Relaxed crystal structures

ZnAuGaS3 (Cm), relaxed in r2SCAN+rVV10:
{"group": "Cm", "cell": {"a": 12.889, "b": 3.78, "c": 5.587, "beta": 116.31}, "sites": [["Au", "2a", 0, 0, 0], ["Zn", "2a", 0.329, 0, 0.362], ["Ga", "2a", 0.6569, 0, 0.668], ["S", "2a", 0.1715, 0, 0.9269], ["S", "2a", 0.4914, 0, 0.296], ["S", "2a", 0.8145, 0, 0.5838]]}

ZnAuGaSe3 (Cm), relaxed in r2SCAN+rVV10:
{"group": "Cm", "cell": {"a": 13.477, "b": 4, "c": 5.845, "beta": 116.09}, "sites": [["Au", "2a", 0, 0, 0], ["Zn", "2a", 0.3291, 0, 0.3487], ["Ga", "2a", 0.6591, 0, 0.6575], ["Se", "2a", 0.1706, 0, 0.9172], ["Se", "2a", 0.4924, 0, 0.2785], ["Se", "2a", 0.8196, 0, 0.5758]]}

ZnAuGaS3 (P1), relaxed in r2SCAN+rVV10:
{"group": "P1", "cell": {"a": 6.671, "b": 3.792, "c": 5.642, "alpha": 90.46, "beta": 116.52, "gamma": 75.91}, "sites": [["Zn", "1a", 0.5887, 0.818, 0.328], ["Au", "1a", 0, 0.934, 0], ["Ga", "1a", 0.252, 0.4744, 0.615], ["S", "1a", 0.285, 0.9608, 0.8744], ["S", "1a", 0.5748, 0.3221, 0.5542], ["S", "1a", 0.9062, 0.5822, 0.2538]]}
